Relaxed structures from a DFT study of these cases:
- atomic Cl on the Ru(0001) surface; 1.7 Cl atoms/nm²
- subsurface interstitial Cl under the Ru(0001) surface; 1.7 Cl atoms/nm²
- inward diffusion of Cl at the Ru(0001) surface; 1.7 Cl atoms/nm²
- outward diffusion of Cl at the Ru(0001) surface; 1.7 Cl atoms/nm²
- the transition state for diffusion of Cl into the Ru(0001) surface; 1.7 Cl atoms/nm²

They can include metastable forms, forms that only their symmetry keeps from distorting, and reference structures, such as a clean host or a free molecule. Many lattices were held, and may come from another functional. Learned potentials proposed many of the starting structures, and made any amorphous part.

A slab (1 Cl and 54 Ru atoms), relaxed in rev-vdW-DF2 with the first 18 atoms held:
55
Lattice="8.127 0 0 -4.0635 7.0382 0 0 0 24.2" pbc="T T F"
Ru 0 1.564 5.5
Ru 2.709 1.564 5.5
Ru 5.418 1.564 5.5
Ru -1.355 3.91 5.5
Ru 1.354 3.91 5.5
Ru 4.064 3.91 5.5
Ru -2.709 6.256 5.5
Ru 0 6.256 5.5
Ru 2.709 6.256 5.5
Ru 1.355 0.782 7.637
Ru 4.064 0.782 7.637
Ru 6.772 0.782 7.637
Ru 0 3.128 7.637
Ru 2.709 3.128 7.637
Ru 5.418 3.128 7.637
Ru -1.355 5.474 7.637
Ru 1.355 5.474 7.637
Ru 4.064 5.474 7.637
Ru -0.002 1.565 9.755
Ru 2.709 1.563 9.754
Ru 5.42 1.565 9.755
Ru -1.354 3.908 9.755
Ru 1.354 3.91 9.755
Ru 4.064 3.91 9.756
Ru -2.708 6.256 9.754
Ru 0 6.256 9.754
Ru 2.709 6.257 9.756
Ru 1.353 0.783 11.921
Ru 4.065 0.783 11.922
Ru 6.773 0.78 11.928
Ru 0.002 3.129 11.928
Ru 2.709 3.126 11.915
Ru 5.417 3.129 11.928
Ru -1.354 5.472 11.922
Ru 1.353 5.475 11.916
Ru 4.065 5.475 11.916
Ru 0.004 1.562 14.056
Ru 2.71 1.567 14.057
Ru 5.416 1.562 14.057
Ru -1.354 3.913 14.057
Ru 1.364 3.915 14.064
Ru 4.055 3.915 14.064
Ru 2.709 6.245 14.063
Ru -2.712 6.254 14.057
Ru 0.004 6.254 14.057
Ru 1.38 0.767 16.108
Ru 4.039 0.767 16.109
Ru 6.773 0.774 16.126
Ru 0.007 3.131 16.126
Ru 2.709 3.123 16.112
Ru 5.412 3.132 16.127
Ru -1.354 5.502 16.109
Ru 1.351 5.476 16.112
Ru 4.068 5.476 16.112
Cl -1.352 2.344 18.053

A slab (1 Cl and 54 Ru atoms), relaxed in rev-vdW-DF2 with the first 18 atoms held:
55
Lattice="8.127 0 0 -4.0635 7.0382 0 0 0 24.2" pbc="T T F"
Ru 0 1.564 5.5
Ru 2.709 1.564 5.5
Ru 5.418 1.564 5.5
Ru -1.355 3.91 5.5
Ru 1.354 3.91 5.5
Ru 4.064 3.91 5.5
Ru -2.709 6.256 5.5
Ru 0 6.256 5.5
Ru 2.709 6.256 5.5
Ru 1.355 0.782 7.637
Ru 4.064 0.782 7.637
Ru 6.772 0.782 7.637
Ru 0 3.128 7.637
Ru 2.709 3.128 7.637
Ru 5.418 3.128 7.637
Ru -1.355 5.474 7.637
Ru 1.355 5.474 7.637
Ru 4.064 5.474 7.637
Ru -2.708 6.256 9.748
Ru 0.002 1.564 9.757
Ru 2.707 1.564 9.757
Ru 5.418 1.564 9.752
Ru -1.353 3.912 9.757
Ru 1.355 3.91 9.754
Ru 4.063 3.912 9.757
Ru -0.001 6.254 9.756
Ru 2.71 6.254 9.756
Ru 1.356 0.779 11.927
Ru 4.064 0.781 11.913
Ru 6.774 0.781 11.912
Ru -0.002 3.125 11.925
Ru 2.713 3.126 11.925
Ru 5.419 3.128 11.913
Ru -1.355 5.475 11.927
Ru 1.356 5.477 11.925
Ru 4.066 5.474 11.927
Ru -2.707 6.255 14.044
Ru 0.004 1.567 14.063
Ru 2.71 1.567 14.063
Ru 5.42 1.562 14.063
Ru -1.347 3.908 14.062
Ru 1.357 3.908 14.05
Ru 4.061 3.908 14.062
Ru 0.006 6.251 14.062
Ru 2.709 6.251 14.062
Ru 1.357 0.802 16.136
Ru 4.096 0.797 16.103
Ru 6.746 0.797 16.104
Ru 0.007 3.128 16.11
Ru 2.708 3.128 16.11
Ru 5.421 3.092 16.103
Ru -1.333 5.462 16.135
Ru 1.357 5.468 16.109
Ru 4.048 5.462 16.136
Cl -2.705 6.254 18.027

A slab (1 Cl and 54 Ru atoms), relaxed in rev-vdW-DF2 with the first 18 atoms held:
55
Lattice="8.127 0 0 -4.0635 7.0382 0 0 0 24.2" pbc="T T F"
Ru 0 1.564 5.5
Ru 2.709 1.564 5.5
Ru 5.418 1.564 5.5
Ru -1.355 3.91 5.5
Ru 1.354 3.91 5.5
Ru 4.064 3.91 5.5
Ru -2.709 6.256 5.5
Ru 0 6.256 5.5
Ru 2.709 6.256 5.5
Ru 1.355 0.782 7.637
Ru 4.064 0.782 7.637
Ru 6.772 0.782 7.637
Ru 0 3.128 7.637
Ru 2.709 3.128 7.637
Ru 5.418 3.128 7.637
Ru -1.355 5.474 7.637
Ru 1.355 5.474 7.637
Ru 4.064 5.474 7.637
Ru 0.023 1.576 9.714
Ru 2.688 1.576 9.714
Ru 1.355 3.884 9.714
Ru 5.418 1.577 9.75
Ru -1.36 3.913 9.77
Ru 4.069 3.914 9.77
Ru -2.709 6.249 9.771
Ru -0.011 6.249 9.75
Ru 2.72 6.249 9.75
Ru 3.893 0.881 11.838
Ru 6.946 0.882 11.838
Ru 1.355 5.274 11.838
Ru 1.356 0.778 12.001
Ru -0.001 3.128 12.001
Ru 2.713 3.129 12.001
Ru 5.419 3.158 11.965
Ru -1.38 5.458 11.965
Ru 4.09 5.459 11.966
Cl 1.357 7.036 13.103
Ru -1.372 3.92 14.14
Ru 4.085 3.92 14.143
Ru -2.707 6.233 14.143
Ru 0.008 1.566 14.182
Ru 2.705 1.566 14.183
Ru 1.357 3.903 14.182
Ru 5.42 1.784 14.315
Ru -0.189 6.145 14.315
Ru 2.902 6.145 14.318
Ru 1.356 0.793 16.243
Ru 0.012 3.122 16.242
Ru 2.701 3.122 16.242
Ru 4.034 0.799 16.3
Ru 6.806 0.8 16.3
Ru 1.356 5.436 16.3
Ru 5.42 3.136 16.371
Ru -1.361 5.469 16.371
Ru 4.074 5.469 16.372

A slab (1 Cl and 54 Ru atoms), relaxed in rev-vdW-DF2 with the first 18 atoms held:
55
Lattice="8.127 0 0 -4.0635 7.0382 0 0 0 24.2" pbc="T T F"
Ru 0 1.564 5.5
Ru 2.709 1.564 5.5
Ru 5.418 1.564 5.5
Ru -1.355 3.91 5.5
Ru 1.354 3.91 5.5
Ru 4.064 3.91 5.5
Ru -2.709 6.256 5.5
Ru 0 6.256 5.5
Ru 2.709 6.256 5.5
Ru 1.355 0.782 7.637
Ru 4.064 0.782 7.637
Ru 6.772 0.782 7.637
Ru 0 3.128 7.637
Ru 2.709 3.128 7.637
Ru 5.418 3.128 7.637
Ru -1.355 5.474 7.637
Ru 1.355 5.474 7.637
Ru 4.064 5.474 7.637
Ru -1.355 3.802 9.678
Ru -2.802 6.31 9.678
Ru 0.094 6.311 9.678
Ru 0.006 1.567 9.795
Ru 2.709 1.568 9.8
Ru 5.412 1.567 9.795
Ru 1.358 3.908 9.8
Ru 4.06 3.908 9.801
Ru 2.709 6.25 9.795
Ru -1.354 5.474 11.427
Ru 1.342 0.792 11.993
Ru 4.076 0.792 11.993
Ru 6.772 0.783 12.033
Ru 0.002 3.113 11.993
Ru 2.709 3.128 12.031
Ru 5.416 3.113 11.993
Ru 1.369 5.48 11.993
Ru 4.049 5.481 11.993
Cl -1.354 5.475 13.461
Ru 2.709 1.542 14.234
Ru 0.042 1.589 14.177
Ru 5.376 1.589 14.178
Ru 1.336 3.921 14.234
Ru 4.082 3.922 14.234
Ru 2.709 6.208 14.177
Ru -1.354 3.637 14.439
Ru -2.946 6.393 14.439
Ru 0.237 6.393 14.44
Ru 6.772 0.782 16.288
Ru 2.709 3.128 16.289
Ru 1.374 0.832 16.403
Ru 4.044 0.832 16.404
Ru 0.053 3.12 16.403
Ru 5.366 3.12 16.403
Ru 1.388 5.432 16.403
Ru 4.03 5.433 16.403
Ru -1.353 5.474 16.405

A slab (1 Cl and 54 Ru atoms), relaxed in rev-vdW-DF2 with the first 18 atoms held:
55
Lattice="8.127 0 0 -4.0635 7.0382 0 0 0 24.2" pbc="T T F"
Ru 0 1.564 5.5
Ru 2.709 1.564 5.5
Ru 5.418 1.564 5.5
Ru -1.355 3.91 5.5
Ru 1.354 3.91 5.5
Ru 4.064 3.91 5.5
Ru -2.709 6.256 5.5
Ru 0 6.256 5.5
Ru 2.709 6.256 5.5
Ru 1.355 0.782 7.637
Ru 4.064 0.782 7.637
Ru 6.772 0.782 7.637
Ru 0 3.128 7.637
Ru 2.709 3.128 7.637
Ru 5.418 3.128 7.637
Ru -1.355 5.474 7.637
Ru 1.355 5.474 7.637
Ru 4.064 5.474 7.637
Ru -0.026 1.578 9.741
Ru 5.444 1.578 9.741
Ru 1.329 3.926 9.741
Ru 4.089 3.926 9.742
Ru -2.709 6.227 9.741
Ru 0.001 6.227 9.741
Ru 2.709 1.565 9.764
Ru -1.355 3.911 9.774
Ru 2.709 6.256 9.765
Ru 1.137 0.657 11.817
Ru 4.282 0.656 11.817
Ru 2.709 3.381 11.817
Ru 6.773 0.827 12.014
Ru -0.01 3.135 12.003
Ru 5.428 3.135 12.003
Ru -1.354 5.463 12.003
Ru 1.316 5.453 12.014
Ru 4.102 5.453 12.014
Cl 2.709 1.565 12.865
Ru 0.008 1.552 14.21
Ru 5.409 1.552 14.211
Ru -1.354 3.911 14.184
Ru 1.369 3.91 14.211
Ru 4.049 3.911 14.211
Ru -2.716 6.27 14.211
Ru 0.007 6.271 14.212
Ru 2.709 6.257 14.156
Ru 2.708 1.566 14.936
Ru 6.773 0.77 16.253
Ru -0.02 3.141 16.269
Ru 5.441 3.141 16.269
Ru -1.354 5.45 16.269
Ru 1.366 5.482 16.254
Ru 4.052 5.482 16.253
Ru 1.16 0.669 16.539
Ru 4.259 0.671 16.54
Ru 2.711 3.354 16.539

A slab (1 Cl and 54 Ru atoms), relaxed in rev-vdW-DF2 with the first 18 atoms held:
55
Lattice="8.127 0 0 -4.0635 7.0382 0 0 0 24.2" pbc="T T F"
Ru 0 1.564 5.5
Ru 2.709 1.564 5.5
Ru 5.418 1.564 5.5
Ru -1.355 3.91 5.5
Ru 1.354 3.91 5.5
Ru 4.064 3.91 5.5
Ru -2.709 6.256 5.5
Ru 0 6.256 5.5
Ru 2.709 6.256 5.5
Ru 1.355 0.782 7.637
Ru 4.064 0.782 7.637
Ru 6.772 0.782 7.637
Ru 0 3.128 7.637
Ru 2.709 3.128 7.637
Ru 5.418 3.128 7.637
Ru -1.355 5.474 7.637
Ru 1.355 5.474 7.637
Ru 4.064 5.474 7.637
Ru -0.008 1.564 9.752
Ru 2.711 1.563 9.757
Ru 5.418 1.567 9.757
Ru -1.354 3.91 9.765
Ru 1.35 3.916 9.752
Ru 4.07 3.916 9.756
Ru -2.711 6.247 9.756
Ru -0.003 6.255 9.757
Ru 2.704 6.259 9.751
Ru 1.282 0.735 11.882
Ru 4.109 0.756 11.917
Ru 6.768 0.786 11.93
Ru -0.012 3.135 11.918
Ru 5.416 3.134 11.938
Ru 2.713 3.214 11.882
Ru -1.361 5.473 11.939
Ru 1.349 5.476 11.93
Ru 4.065 5.474 11.934
Cl 2.602 1.628 13.519
Ru -0.039 1.574 14.08
Ru 5.484 1.577 14.076
Ru -1.366 3.917 14.102
Ru 1.327 3.939 14.08
Ru 4.088 3.965 14.123
Ru -2.745 6.208 14.123
Ru 0.022 6.193 14.077
Ru 2.704 6.259 14.106
Ru 3.642 1.026 15.795
Ru -0.027 3.144 16.137
Ru 1.203 0.761 16.226
Ru 6.814 0.809 16.23
Ru 5.411 3.128 16.171
Ru 2.652 3.271 16.227
Ru 1.353 5.427 16.229
Ru -1.358 5.481 16.17
Ru 4.07 5.47 16.2
Ru 4.878 0.309 17.585
